Relaxed structures from a DFT study of Ru(Me-amd)2(CO) adsorbed on Ru/Si-terminated CsCl-type RuSi(110)

They can include metastable forms and reference structures, such as a clean host or a free molecule. Learned potentials proposed many of the starting structures, and made any amorphous part.

A slab (C9H18N4ORu57Si56), relaxed in rev-vdW-DF2 with the first 56 atoms held:
145
Lattice="14.3579 0 0 -4.786 11.8446 0 0 0 25" pbc="T T F"
Si 3.59 0 6
Si 10.768 0 6
Ru 1.196 0.846 6
Ru 8.375 0.846 6
Si 5.982 1.692 6
Si 13.161 1.692 6
Ru 3.59 2.538 6
Ru 10.768 2.538 6
Si 1.196 3.384 6
Si 8.375 3.384 6
Ru -1.196 4.23 6
Ru 5.982 4.23 6
Si 3.59 5.076 6
Si 10.768 5.076 6
Ru 1.196 5.922 6
Ru 8.375 5.922 6
Si -1.196 6.768 6
Si 5.982 6.768 6
Ru 3.59 7.614 6
Ru 10.768 7.614 6
Si 1.197 8.46 6
Si 8.375 8.46 6
Ru -1.196 9.306 6
Ru 5.982 9.306 6
Si -3.59 10.152 6
Si 3.59 10.152 6
Ru 1.197 10.999 6
Ru 8.375 10.999 6
Si 0 0 8.072
Si 7.179 0 8.072
Ru 4.786 0.846 8.072
Ru 11.965 0.846 8.072
Si 2.393 1.692 8.072
Si 9.572 1.692 8.072
Ru 0 2.538 8.072
Ru 7.179 2.538 8.072
Si 4.786 3.384 8.072
Si 11.965 3.384 8.072
Ru 2.393 4.23 8.072
Ru 9.572 4.23 8.072
Si 0 5.076 8.072
Si 7.179 5.076 8.072
Ru -2.393 5.922 8.072
Ru 4.786 5.922 8.072
Si 2.393 6.768 8.072
Si 9.572 6.768 8.072
Ru 0 7.614 8.072
Ru 7.179 7.614 8.072
Si -2.393 8.46 8.072
Si 4.786 8.46 8.072
Ru 2.393 9.306 8.072
Ru 9.572 9.306 8.072
Si 0 10.152 8.072
Si 7.179 10.152 8.072
Ru -2.393 10.999 8.072
Ru 4.786 10.999 8.072
Ru 1.179 0.834 10.061
Ru 8.372 0.843 10.08
Ru 3.588 2.542 10.082
Ru 10.732 2.584 10.107
Ru 5.998 4.233 10.08
Ru -1.222 4.256 10.113
Ru 1.182 5.914 10.072
Ru 8.364 5.918 10.142
Ru 3.588 7.607 10.088
Ru -1.233 9.289 10.09
Ru 6 9.265 10.111
Ru 1.179 10.98 10.083
Ru 8.391 10.953 10.11
Si 3.598 0.013 10.165
Si 10.765 0.003 10.173
Si 5.979 1.687 10.169
Si 13.168 1.699 10.17
Si 1.209 3.376 10.179
Si 8.362 3.368 10.208
Si 3.585 5.074 10.168
Si 10.774 5.08 10.234
Si -1.195 6.778 10.221
Si 5.967 6.761 10.207
Ru 10.752 7.597 10.155
Si 1.208 8.465 10.166
Si 8.377 8.462 10.23
Si -3.583 10.153 10.219
Si 3.589 10.155 10.181
Ru 4.801 0.853 12.115
Ru 11.967 0.862 12.094
Ru 0.039 2.525 12.113
Ru 7.144 2.505 12.119
Ru 2.4 4.25 12.118
Ru 4.763 5.879 12.119
Ru 0.073 7.644 12.111
Ru 2.404 9.315 12.121
Ru 4.779 11.01 12.115
Ru -2.353 11.08 12.108
Si 0 0.021 12.187
Si 9.564 1.659 12.231
Si 12.027 3.344 12.229
Ru 9.584 4.238 12.248
Si 7.148 5.044 12.2
Si 0.035 5.076 12.184
Si 9.503 6.724 12.18
Ru 7.172 7.654 12.247
Si 4.743 8.457 12.235
Si 7.161 10.216 12.224
Ru 11.979 5.844 12.275
Si -2.161 8.644 12.329
Ru 9.526 9.322 12.268
Si 2.38 11.824 12.332
Si 2.463 1.769 12.357
Si 4.756 3.357 12.353
Si 2.438 6.784 12.351
Si 0.061 10.208 12.36
Ru 10.962 7.732 14.062
N 9.811 4.367 14.379
N 11.746 5.773 14.411
N 7.416 7.769 14.378
N 9.381 9.133 14.406
H 8.241 2.978 14.517
H 5.601 6.72 14.518
H -0.594 6.31 14.676
H -3.795 10.854 14.669
C 10.687 5.086 15.043
C 8.386 8.357 15.041
H -0.977 4.624 15.137
H 8.847 11.059 15.13
C 8.798 3.658 15.172
C -1.336 5.667 15.164
C 6.419 7.04 15.174
C 9.709 10.37 15.158
C -2.305 8.504 15.365
H 8.068 4.36 15.614
H 6.852 6.132 15.63
H 9.257 3.066 15.979
H 5.997 7.672 15.972
H -1.428 5.992 16.209
O -1.603 9.002 16.151
H 9.985 10.176 16.204
C 10.625 5.161 16.554
C 8.44 8.275 16.551
H 9.585 5.187 16.899
H 11.126 6.06 16.926
H 8.123 7.285 16.899
H 9.455 8.452 16.921
H 11.102 4.281 17.018
H 7.767 9.016 17.015

A slab (C9H18N4ORu57Si56), relaxed in rev-vdW-DF2 with the first 56 atoms held:
145
Lattice="14.3579 0 0 -4.786 11.8446 0 0 0 25" pbc="T T F"
Si 3.59 0 6
Si 10.768 0 6
Ru 1.196 0.846 6
Ru 8.375 0.846 6
Si 5.982 1.692 6
Si 13.161 1.692 6
Ru 3.59 2.538 6
Ru 10.768 2.538 6
Si 1.196 3.384 6
Si 8.375 3.384 6
Ru -1.196 4.23 6
Ru 5.982 4.23 6
Si 3.59 5.076 6
Si 10.768 5.076 6
Ru 1.196 5.922 6
Ru 8.375 5.922 6
Si -1.196 6.768 6
Si 5.982 6.768 6
Ru 3.59 7.614 6
Ru 10.768 7.614 6
Si 1.197 8.46 6
Si 8.375 8.46 6
Ru -1.196 9.306 6
Ru 5.982 9.306 6
Si -3.59 10.152 6
Si 3.59 10.152 6
Ru 1.197 10.999 6
Ru 8.375 10.999 6
Si 0 0 8.072
Si 7.179 0 8.072
Ru 4.786 0.846 8.072
Ru 11.965 0.846 8.072
Si 2.393 1.692 8.072
Si 9.572 1.692 8.072
Ru 0 2.538 8.072
Ru 7.179 2.538 8.072
Si 4.786 3.384 8.072
Si 11.965 3.384 8.072
Ru 2.393 4.23 8.072
Ru 9.572 4.23 8.072
Si 0 5.076 8.072
Si 7.179 5.076 8.072
Ru -2.393 5.922 8.072
Ru 4.786 5.922 8.072
Si 2.393 6.768 8.072
Si 9.572 6.768 8.072
Ru 0 7.614 8.072
Ru 7.179 7.614 8.072
Si -2.393 8.46 8.072
Si 4.786 8.46 8.072
Ru 2.393 9.306 8.072
Ru 9.572 9.306 8.072
Si 0 10.152 8.072
Si 7.179 10.152 8.072
Ru -2.393 10.999 8.072
Ru 4.786 10.999 8.072
Ru 1.171 5.913 10.047
Ru 1.198 0.842 10.083
Ru 8.401 0.806 10.097
Ru 10.755 2.531 10.084
Ru 3.591 2.554 10.075
Ru -1.215 4.215 10.07
Ru 5.965 4.261 10.086
Ru 8.386 5.917 10.079
Ru 3.614 7.645 10.096
Ru 10.776 7.62 10.082
Ru -1.177 9.31 10.085
Ru 5.97 9.353 10.108
Ru 1.216 10.974 10.098
Ru 8.376 10.997 10.082
Si 3.584 0.013 10.181
Si 10.782 0.01 10.21
Si 5.977 1.691 10.172
Si 13.161 1.692 10.167
Si 1.196 3.377 10.174
Si 8.362 3.387 10.176
Si 10.757 5.069 10.179
Si -1.202 6.772 10.172
Si 6 6.767 10.191
Si 8.398 8.469 10.17
Si -3.57 10.152 10.191
Si 3.592 10.154 10.232
Si 3.551 5.099 10.273
Si 1.218 8.415 10.309
Ru 4.761 0.866 12.113
Ru 12.001 0.867 12.115
Ru -0.022 2.526 12.111
Ru 7.178 2.527 12.098
Ru 2.329 4.207 12.149
Ru 9.559 4.219 12.124
Ru 11.944 5.893 12.108
Ru 7.234 7.646 12.095
Ru 9.591 9.317 12.123
Ru -2.38 11.005 12.127
Si 7.13 0.032 12.209
Si 9.569 1.706 12.232
Si 4.764 3.352 12.231
Si -0.009 5.065 12.174
Ru 4.867 5.839 12.215
Ru -0.061 7.568 12.168
Si 4.837 8.429 12.174
Ru 2.399 9.408 12.249
Si -0.004 10.155 12.188
Si 7.208 10.158 12.245
Ru 4.785 10.999 12.232
Si 0.024 0.002 12.294
Si 2.37 1.71 12.332
Si 11.96 3.387 12.306
Si 7.197 5.078 12.259
Si 9.592 6.767 12.307
Si -2.391 8.446 12.313
Si 1.761 6.316 13.452
Ru 3.578 7.583 14.067
C 4.666 5.959 14.305
N 2.587 9.528 14.419
N 4.538 10.882 14.375
H 6.43 11.782 14.514
H 0.672 8.686 14.623
H -0.634 5.183 14.686
C 3.506 10.391 15.027
C 1.298 9.419 15.143
H 0.767 10.387 15.139
C 5.544 11.635 15.142
O 5.08 5.236 15.153
N 1.281 5.854 15.205
H 9.954 0.789 15.422
H 0.345 3.956 15.52
C 0.104 5.033 15.486
N 3.065 7.076 16.026
H 5.859 11.092 16.047
C 2.083 6.216 16.236
H 1.428 9.077 16.179
H -0.382 5.331 16.426
C 3.225 10.803 16.453
H 2.347 11.47 16.458
H 4.685 8.19 16.719
H 4.055 11.346 16.905
C 4.02 7.394 17.082
H 2.981 9.944 17.089
H 4.656 6.529 17.33
H 1.553 4.569 17.516
C 1.837 5.625 17.599
H 3.527 7.756 18
H 1.017 6.149 18.116
H 2.73 5.69 18.227
